Relaxed structures: amorphous Si39Sr39Ta22 oxynitride with 37% N

A learned potential made each cell by melting and quenching, and set its density. DFT then relaxed only the atoms.

A cell of the glass (N17O29Si12Sr13Ta7), relaxed in r2SCAN:
78
Lattice="10.5834 0 0 0 10.5834 0 0 0 10.5834" pbc="T T T"
Ta 2.259 2.246 0.132
N 5.282 6.17 0.347
N 1.302 3.945 0.398
O 6.555 0.838 0.497
Sr 7.788 9.303 0.488
Si 0.667 0.062 1.126
Ta 9.5 5.463 1.246
O 1.219 9.113 1.174
N 8.055 6.63 1.543
Si 6.296 6.668 1.721
O 9.751 0.071 1.781
O 3.428 3.006 1.782
O 9.005 3.704 1.765
Sr 3.884 9.555 1.833
N 1.73 1.16 1.912
Sr 2.877 5.424 1.996
O 5.937 8.231 1.96
O 0.225 5.955 2.541
Sr 5.839 2.959 2.564
O 5.81 5.54 2.803
Si 2.797 2.013 2.989
Sr 0.033 8.313 3.156
O 2.931 7.686 3.37
N 4.108 1.097 3.539
Sr 10.198 1.981 3.454
O 1.904 2.931 4.004
O 5.884 3.489 5.02
Sr 6.458 5.786 5.012
O 0.323 0.214 5.1
Si 4.611 0.668 5.093
Sr 0.382 5.305 5.237
O 8.943 6.663 5.214
Ta 3.069 8.027 5.224
O 4.051 9.654 5.378
O 6.214 0.722 5.458
O 3.976 6.225 5.459
N 1.181 8.22 5.469
O 9.93 3.167 5.604
Si 0.393 9.569 6.116
N 4.055 1.617 6.414
Sr 1.669 2.179 6.433
Si 8.574 7.611 6.431
O 6.939 8.053 6.406
O 9.41 9.024 6.406
Ta 5.655 2.705 6.682
O 7.691 2.889 7.09
Si 9.332 3.056 7.125
O 2.066 4.843 7.091
Sr 7.759 0.161 7.272
Ta 3.689 5.788 7.35
O 3.16 7.749 7.253
O 0.972 10.107 7.627
N 5.093 4.337 7.675
N 9.842 1.661 7.943
N 10 4.455 7.954
N 8.331 6.918 7.998
Si 6.72 7.688 8.07
Sr 4.195 10.048 8.142
N 5.333 6.785 8.436
O 5.923 1.365 8.512
Si 10.54 0.405 8.755
O 2.107 2.865 8.849
O 6.608 9.097 8.817
Si 9.098 5.602 8.86
Ta 1.303 4.692 9.224
O 9.489 9.886 9.287
N 2.898 5.971 9.373
Sr 1.204 8.187 9.492
Ta 5.992 4.803 9.551
N 7.874 4.838 9.754
Si 4.282 7.02 9.828
N 10.364 6.039 9.983
Si 5.514 1.611 10.089
O 3.698 8.483 10.134
N 0.886 0.808 10.155
O 3.943 1.106 10.271
Sr 8.514 2.422 10.32
N 5.678 3.236 10.494

A cell of the glass (N17O30Si13Sr12Ta7), relaxed in r2SCAN:
79
Lattice="10.6004 0 0 0 10.6004 0 0 0 10.6004" pbc="T T T"
Sr 1.064 2.066 0.284
O 4.854 4.514 0.333
Si 10.421 7.659 0.294
O 9.074 8.541 0.265
Si 8.621 3.449 0.467
Sr 5.043 1.762 0.614
N 8.039 1.821 0.62
O 7.447 4.678 0.693
N 4.051 7.472 0.654
O 5.44 9.937 1.41
Si 5.947 4.634 1.465
N 9.667 3.387 1.849
O 0.352 7.382 1.778
O 2.949 2.149 1.886
Sr 2.122 9.226 1.919
Si 8.936 1.806 2.146
O 5.763 6.18 2.324
Si 4.14 6.987 2.275
Sr 1.036 5.035 2.434
N 10.08 0.575 2.534
N 5.885 3.385 2.582
Sr 9.075 8.705 2.762
O 3.112 5.969 2.952
Si 5.341 9.523 3.007
N 4.112 8.38 3.245
O 8.193 6.415 3.3
O 6.703 8.544 3.38
O 7.96 1.867 3.534
Si 2.719 1.991 3.45
Si 6.712 6.882 3.653
O 2.471 0.365 3.853
N 5.331 0.362 3.955
Ta 6.11 2.274 4.028
O 1.306 2.581 3.993
Ta 0.478 0.382 4.216
Sr 8.78 4.297 4.291
N 0.348 9.087 4.386
O 3.89 2.449 4.535
N 6.082 6.468 5.132
O 0.474 5.181 5.198
Sr 2.91 7.43 5.325
N 6.574 3.474 5.554
Ta 4.135 0.551 5.71
N 10.416 0.504 6.014
Sr 2.19 3.731 6.121
O 4.132 9.386 6.066
Ta 10.314 8.961 6.335
O 9.733 7.074 6.356
Ta 5.696 5.266 6.567
O 3.845 5.421 6.65
Si 10.426 5.644 6.628
N 5.583 1.144 6.745
O 2.375 1.26 6.702
O 9.088 4.579 6.873
Sr 6.361 8.702 6.917
Si 6.474 2.561 7.036
N 1.358 8.765 7.207
Si 0.784 1.126 7.267
O 8.703 9.328 7.321
O 0.14 2.663 7.397
O 8.018 2.273 7.693
Si 9.293 3.296 7.89
N 0.839 5.372 7.949
O 6.212 6.4 7.948
O 5.74 3.666 7.961
O 3.672 8.324 8.681
N 0.735 0.469 8.823
Ta 1.954 9.527 8.924
Sr 3.465 5.803 9.336
O 6.369 9.075 9.432
Sr 8.498 10.52 9.423
N 9.499 3.792 9.531
Si 0.244 4.993 9.47
Sr 7.507 6.802 9.88
O 10.014 6.291 10.114
O 1.066 8.439 10.189
Ta 4.625 9.007 10.24
N 3.263 10.42 10.237
O 1.421 4.534 10.485

A cell of the glass (N17O29Si12Sr13Ta7), relaxed in r2SCAN:
78
Lattice="10.5834 0 0 0 10.5834 0 0 0 10.5834" pbc="T T T"
Sr 9.015 9.439 0.098
O 7.384 0.907 0.31
O 0.048 4.349 0.643
Sr 5.555 6.997 0.851
N 4.805 4.362 1.109
Sr 8.831 5.83 1.241
Ta 1.849 7.41 1.181
O 9.633 1.251 1.425
N 7.587 3.446 1.407
Si 3.147 4.299 1.384
N 0.025 7.843 1.524
Sr 1.301 0.949 1.911
N 2.524 5.848 2.004
Si 6.149 4.064 2.103
Ta 8.042 1.718 2.246
O 2.462 3.106 2.244
Sr 4.687 0.295 2.528
O 2.538 8.777 2.541
O 6.568 5.536 2.771
O 8.354 8.295 2.906
N 7.132 0.229 3.057
Si 10.058 8.227 3.135
O 5.69 8.522 3.079
N 5.77 2.765 3.243
Sr 0.659 4.288 3.417
Si 7.101 9.224 3.592
N 0.165 9.647 3.712
O 9.042 2.544 3.91
Sr 3.922 6.879 3.92
N 10.272 6.838 4.137
Si 1.812 9.426 4.065
N 2.606 0.372 4.2
Sr 7.737 6.443 4.855
Ta 5.486 3.023 5.032
O 4.136 4.44 5.012
O 1.886 5.587 5.157
N 2.169 8.187 5.191
O 7.222 8.992 5.215
Si 0.936 7.007 5.307
Si 2.589 1.387 5.555
Ta 8.433 2.867 5.655
N 1.846 2.991 5.728
O 6.893 4.204 5.662
O 4.229 1.715 5.818
O 6.887 1.739 5.799
Si 2.763 4.43 5.947
O 9.385 4.651 5.926
Sr 9.254 9.192 6.849
Sr 5.663 10.449 6.809
N 0.324 6.975 6.912
N 1.823 0.779 6.979
N 9.482 2.083 7.035
O 3.221 4.872 7.412
Ta 0.674 2.564 7.515
Ta 9.682 5.675 7.506
N 8.162 6.938 7.507
Sr 2.564 7.191 8.031
O 3.579 9.56 8.418
N 0.445 4.336 8.469
O 7.328 10.096 8.669
Ta 1.636 0.119 8.761
O 5.566 1.49 8.913
O 0.282 9.455 8.858
Si 7.443 6.452 8.981
Sr 4.765 3.861 9.148
O 5.885 6.039 9.078
N 0.765 1.697 9.28
O 8.506 5.159 9.251
Si 6.436 0.401 9.701
Sr 9.042 2.8 9.945
Si 1.057 4.774 10.033
O 1.333 6.416 10.036
Si 3.837 9.54 10.017
O 7.717 7.393 10.32
O 2.553 4.154 10.376
O 5.334 9.918 10.523
O 2.722 0.016 10.565
O 3.436 8.056 10.559

A cell of the glass (N17O30Si13Sr12Ta7), relaxed in r2SCAN:
79
Lattice="10.6004 0 0 0 10.6004 0 0 0 10.6004" pbc="T T T"
Sr 8.432 1.059 0.177
Sr 4.874 10.245 0.372
O 1.031 9.555 0.615
Si 1.587 0.444 0.934
N 0.268 1.611 0.988
O 6.142 1.797 0.998
O 4.874 7.7 1.197
Ta 5.382 3.858 1.303
N 6.685 5.327 1.404
Ta 6.743 7.387 1.385
Si 1.921 4.542 1.488
N 3.645 4.455 1.822
O 1.328 6.032 1.794
O 9.406 4.139 2.003
O 8.687 6.693 1.976
Sr 2.51 8.061 2.125
O 2.552 0.337 2.297
Si 8.178 5.183 2.402
Si 6.323 1.564 2.652
O 5.701 0.05 2.945
Ta 10.499 2.602 2.89
N 1.576 3.535 2.888
N 7.968 1.766 3.035
N 5.313 2.846 3.143
O 6.738 8.29 3.157
O 0.572 0.977 3.799
Ta 3.498 3.471 3.83
Si 2.146 0.406 3.917
N 7.636 4.881 3.971
Si 6.085 9.498 4.107
O 2.686 6.949 4.291
Sr 0.577 5.639 4.378
Ta 7.975 3.071 4.51
N 1.982 9.457 4.5
N 3.234 1.562 4.643
N 9.841 3.216 4.615
Sr 9.755 9.531 4.824
O 4.448 4.752 5.009
O 7.322 10.058 4.996
Si 3.079 8.292 5.087
N 4.805 8.815 5.058
O 2.18 4.02 5.393
Sr 6.492 6.583 5.408
O 9.052 7.215 5.623
Si 3.985 1.479 6.228
O 7.573 2.411 6.274
O 5.42 0.597 6.379
Si 3.466 4.386 6.375
O 9.259 0.198 6.848
N 3.04 8.108 6.824
N 4.177 2.956 6.945
O 0.615 6.703 6.9
Ta 7.405 0.35 7.008
Si 9.541 6.586 7.024
Sr 10.209 2.718 7.058
O 3.226 0.325 7.178
Ta 4.597 9.411 7.197
O 9.164 5.046 7.312
N 3.081 5.424 7.616
Si 2.128 6.819 7.618
N 6.668 9.136 7.6
O 6.492 6.495 8.198
O 8.963 7.521 8.305
Sr 7.139 3.81 8.42
Si 7.314 7.857 8.62
O 7.243 1.17 8.676
Sr 1.638 9.813 8.76
O 0.87 1.928 8.903
O 4.237 9.072 8.995
Sr 3.137 2.849 9.171
O 1.83 7.275 9.154
Sr 4.391 6.502 9.558
O 9.343 3.121 9.783
O 5.187 3.902 10.04
Si 0.289 2.745 10.211
N 7.233 8.184 10.336
O 2.781 0.747 10.447
Sr 10.416 6.22 10.46
N 1.321 4.052 10.595

A cell of the glass (N17O28Si12Sr12Ta7), relaxed in r2SCAN:
76
Lattice="10.4747 0 0 0 10.4747 0 0 0 10.4747" pbc="T T T"
N 4.488 1.517 0.209
Si 8.671 1.673 0.326
O 6.018 6.577 0.314
Sr 1.798 0.598 0.494
N 3.693 4.253 0.537
Sr 10.199 6.604 0.98
O 8.184 8.525 1.063
Si 4.646 2.985 1.161
Si 7.043 9.758 1.204
N 7.65 0.825 1.296
O 9.293 2.856 1.311
O 1.035 4.238 1.306
Sr 4.343 8.123 1.396
N 6.187 3.711 1.456
Ta 6.476 5.569 1.841
O 1.891 7.274 1.945
Si 0.115 3.27 2.198
O 6.148 9.451 2.541
O 0.856 1.796 2.555
N 8.185 6.056 2.744
O 4.086 2.637 2.794
Sr 2.882 5.199 2.75
O 5.104 6.188 2.868
Sr 7.095 2.151 3.283
N 1.84 9.561 3.319
Si 1.525 7.862 3.429
N 10.297 4.044 3.684
O 0 7.341 3.869
Sr 8.061 8.627 3.872
Ta 1.206 0.652 4.099
Si 3.708 2.681 4.409
Ta 8.976 5.524 4.357
O 2.586 7.28 4.518
O 7.471 4.24 4.682
O 3.132 1.169 4.84
N 2.515 3.787 4.836
N 10.131 10.255 4.93
Si 0.81 3.711 5.084
O 5.168 3.049 5.168
Sr 4.084 9.182 5.407
O 8.094 1.633 5.626
O 6.257 8.322 5.564
N 0.484 2.137 5.672
Si 6.24 4.227 5.781
Si 9.632 1.074 5.936
N 8.345 6.616 5.865
O 0.302 4.953 6.047
N 5.582 5.676 6.238
Sr 2.994 5.8 6.434
Si 6.704 6.994 6.377
Sr 0.046 8.086 6.534
O 6.957 3.616 7.175
Sr 2.406 1.943 7.39
O 2.575 8.021 7.383
N 9.305 0.758 7.585
Ta 7.577 1.798 7.656
O 3.705 10.35 7.737
N 6.097 0.845 8.034
O 6.631 7.297 8.028
O 3.217 4.196 8.245
Sr 9.456 4.765 8.188
Si 2.585 9.285 8.383
N 1.135 10.061 8.523
N 9.107 8.772 8.826
Si 9.973 10.243 8.81
Sr 5.549 4.9 9.02
Ta 4.957 0.147 9.438
O 8.162 2.482 9.425
O 0.942 5.602 9.399
O 1.414 2.551 9.52
Ta 7.657 7.861 9.597
Ta 2.146 4.21 9.842
O 8.43 6.139 9.832
O 3.338 9.264 9.88
O 9.856 0.644 10.242
N 6.168 9.352 10.234

A cell of the glass (N17O29Si12Sr13Ta7), relaxed in r2SCAN:
78
Lattice="10.5834 0 0 0 10.5834 0 0 0 10.5834" pbc="T T T"
Sr 1.134 1.847 0.521
O 9.459 3.328 0.664
N 10.291 6.932 0.671
Sr 3.735 4.502 0.869
O 6.811 6.763 0.923
Ta 5.114 7.79 1.033
O 1.839 10.218 1.074
Sr 4.705 0.89 1.165
Ta 8.587 7.462 1.445
Sr 7.261 3.604 1.522
O 7.278 1.064 1.586
O 8.595 9.306 1.899
N 3.131 8.077 1.962
O 2.084 3.296 2.192
Sr 0.132 5.002 2.223
O 5.067 3.07 2.405
O 4.721 6.188 2.538
Si 2.339 9.537 2.453
O 6.008 9.144 2.658
O 8.668 6.404 2.94
O 3.55 10.423 3.112
Ta 7.497 10.558 3.083
Si 3.534 7.019 3.245
O 8.832 3.629 3.55
O 0.861 1.491 3.626
O 1.226 9.343 3.644
Si 1.958 2.709 3.689
O 2.244 6.07 3.661
N 5.858 1.045 3.985
Si 4.991 2.599 3.952
N 9.04 0.622 4.143
O 3.382 2.304 4.353
Ta 4.995 9.833 4.376
O 4.081 7.931 4.492
Ta 9.846 2.569 4.671
N 1.039 3.812 4.654
Ta 0.047 10.29 4.892
Sr 7.649 5.327 5.123
Si 1.676 5.371 5.061
N 6.922 9.426 5.134
N 5.548 3.652 5.152
N 0.54 6.184 5.927
O 3.11 5.166 5.966
O 4.237 10.208 6.006
N 10.059 8.922 6.07
N 0.36 1.095 6.258
N 8.867 2.81 6.286
Si 4.611 4.36 6.399
Sr 6.499 1.585 6.53
Ta 7.874 9.098 6.726
O 8.501 7.135 6.813
Si 10.26 7.333 6.785
O 5.498 5.655 6.917
Sr 4.108 7.714 6.872
Sr 2.803 0.955 7.318
Si 9.686 1.683 7.346
O 8.581 0.366 7.577
N 4.116 3.26 7.618
Sr 1.512 4.435 7.833
N 6.384 9.141 7.937
N 0.279 7.284 8.408
O 3.577 9.459 8.568
N 10.244 2.482 8.745
N 5.414 1.03 8.89
Si 5.132 9.915 8.929
Sr 6.665 6.053 9.013
Si 4.71 2.611 9.113
O 9.176 5.208 9.314
Si 9.786 6.817 9.609
Si 10.022 3.82 9.818
O 8.427 7.76 9.777
O 5.688 3.658 9.955
Sr 7.875 10.325 10.039
O 3.372 2.334 10.078
O 0.962 4.363 10.152
Sr 2.03 8.204 10.167
O 4.308 6.761 10.257
N 5.429 9.32 10.539
